Relaxed crystal structures

Tl2HgCl8 (C2/m), relaxed in r2SCAN+rVV10:
{"group": "C2/m", "cell": {"a": 12.435, "b": 7.748, "c": 6.62, "beta": 110.02}, "sites": [["Tl", "4g", 0, 0.2598, 0], ["Hg", "2c", 0, 0, 0.5], ["Cl", "4i", 0.1316, 0, 0.241], ["Cl", "4i", 0.3689, 0, 0.76], ["Cl", "8j", 0.1188, 0.2441, 0.7605]]}

Tl2CdCl8 (C2/m), relaxed in r2SCAN+rVV10:
{"group": "C2/m", "cell": {"a": 12.391, "b": 7.8, "c": 6.488, "beta": 108.68}, "sites": [["Tl", "4g", 0, 0.2616, 0], ["Cd", "2c", 0, 0, 0.5], ["Cl", "4i", 0.1291, 0, 0.2469], ["Cl", "4i", 0.3711, 0, 0.7583], ["Cl", "8j", 0.12, 0.2399, 0.7565]]}

Tl2CdBr8 (C2/m), relaxed in r2SCAN+rVV10:
{"group": "C2/m", "cell": {"a": 13.251, "b": 8.122, "c": 6.762, "beta": 108.03}, "sites": [["Tl", "4g", 0, 0.2629, 0], ["Cd", "2c", 0, 0, 0.5], ["Br", "4i", 0.1307, 0, 0.2512], ["Br", "4i", 0.37, 0, 0.7512], ["Br", "8j", 0.1213, 0.2425, 0.7544]]}

Tl2HgBr8 (C2/m), relaxed in r2SCAN+rVV10:
{"group": "C2/m", "cell": {"a": 13.279, "b": 8.085, "c": 6.851, "beta": 108.89}, "sites": [["Tl", "4g", 0, 0.2615, 0], ["Hg", "2c", 0, 0, 0.5], ["Br", "4i", 0.1324, 0, 0.2463], ["Br", "4i", 0.3687, 0, 0.752], ["Br", "8j", 0.1211, 0.246, 0.7576]]}

Tl2ZnCl8 (C2/m), relaxed in r2SCAN+rVV10:
{"group": "C2/m", "cell": {"a": 12.355, "b": 7.791, "c": 6.211, "beta": 107.59}, "sites": [["Tl", "4g", 0, 0.2605, 0], ["Zn", "2c", 0, 0, 0.5], ["Cl", "4i", 0.126, 0, 0.2624], ["Cl", "4i", 0.3723, 0, 0.7572], ["Cl", "8j", 0.1177, 0.2252, 0.7404]]}

Tl2MgCl8 (C2/m), relaxed in r2SCAN+rVV10:
{"group": "C2/m", "cell": {"a": 12.375, "b": 7.806, "c": 6.28, "beta": 107.7}, "sites": [["Tl", "4g", 0, 0.2612, 0], ["Mg", "2c", 0, 0, 0.5], ["Cl", "4i", 0.1266, 0, 0.2585], ["Cl", "4i", 0.3725, 0, 0.7577], ["Cl", "8j", 0.1183, 0.2288, 0.7445]]}
